Relaxed crystal structures

Li3TaO4 (P2/c), relaxed in r2SCANh:
{"group": "P2/c", "cell": {"a": 5.997, "b": 5.973, "c": 12.741, "beta": 103.52}, "sites": [["Li", "2e", 0, 0.1086, 0.25], ["Li", "2e", 0, 0.6677, 0.25], ["Li", "2f", 0.5, 0.6202, 0.25], ["Li", "4g", 0.1239, 0.1253, 0.5828], ["Li", "4g", 0.1735, 0.3768, 0.0916], ["Li", "4g", 0.3245, 0.1248, 0.9247], ["Ta", "2f", 0.5, 0.0903, 0.25], ["Ta", "4g", 0.3009, 0.3773, 0.4164], ["O", "4g", 0.093, 0.3862, 0.9118], ["O", "4g", 0.0966, 0.1396, 0.4208], ["O", "4g", 0.2596, 0.1135, 0.7449], ["O", "4g", 0.2714, 0.3607, 0.2584], ["O", "4g", 0.4294, 0.3882, 0.5746], ["O", "4g", 0.4358, 0.1415, 0.0919]]}

LiNbO2 (P63/mmc), relaxed in r2SCANh:
{"group": "P6_3/mmc", "cell": {"a": 2.895, "c": 10.407}, "sites": [["Li", "2a", 0, 0, 0], ["Nb", "2c", "1/3", "2/3", 0.25], ["O", "4f", "1/3", "2/3", 0.6234]]}

SrTa2O6 (Pnma), relaxed in r2SCANh:
{"group": "Pnma", "cell": {"a": 11.02, "b": 7.622, "c": 5.617}, "sites": [["Sr", "4c", 0.0393, 0.25, 0.0376], ["Ta", "8d", 0.1425, 0.5042, 0.5356], ["O", "4c", 0.1459, 0.25, 0.4697], ["O", "4c", 0.3702, 0.25, 0.1379], ["O", "8d", 0.024, 0.5334, 0.2823], ["O", "8d", 0.2137, 0.0488, 0.8584]]}

Li2O (Fm-3m), relaxed in r2SCANh:
{"group": "Fm-3m", "cell": {"a": 4.559}, "sites": [["Li", "8c", 0.25, 0.25, 0.25], ["O", "4a", 0, 0, 0]]}

Li2O (Fm-3m), relaxed in r2SCAN0:
{"group": "Fm-3m", "cell": {"a": 4.539}, "sites": [["Li", "8c", 0.25, 0.25, 0.25], ["O", "4a", 0, 0, 0]]}

Li5NbO5 (C2/m), relaxed in r2SCANh:
{"group": "C2/m", "cell": {"a": 9.652, "b": 3.997, "c": 5.772, "beta": 108.77}, "sites": [["Li", "2a", 0, 0, 0], ["Li", "4i", 0.2871, 0, 0.1552], ["Li", "4i", 0.309, 0, 0.6385], ["Nb", "2c", 0, 0, 0.5], ["O", "2d", 0, 0.5, 0.5], ["O", "4i", 0.1459, 0, 0.3263], ["O", "4i", 0.1574, 0, 0.8176]]}

Li5TaO5 (C2/m), relaxed in r2SCANh:
{"group": "C2/m", "cell": {"a": 9.69, "b": 3.982, "c": 5.78, "beta": 108.64}, "sites": [["Li", "2a", 0, 0, 0], ["Li", "4i", 0.2852, 0, 0.1532], ["Li", "4i", 0.3079, 0, 0.6392], ["Ta", "2c", 0, 0, 0.5], ["O", "2d", 0, 0.5, 0.5], ["O", "4i", 0.1457, 0, 0.3264], ["O", "4i", 0.1568, 0, 0.8175]]}

CaTa4O11 (P6322), relaxed in r2SCANh:
{"group": "P6_322", "cell": {"a": 6.207, "c": 12.262}, "sites": [["Ca", "2c", "1/3", "2/3", 0.25], ["Ta", "2d", "1/3", "2/3", 0.75], ["Ta", "6g", 0.6413, 0, 0], ["O", "4f", "1/3", "2/3", 0.0339], ["O", "6g", 0.2461, 0, 0], ["O", "12i", 0.0545, 0.4345, 0.6557]]}
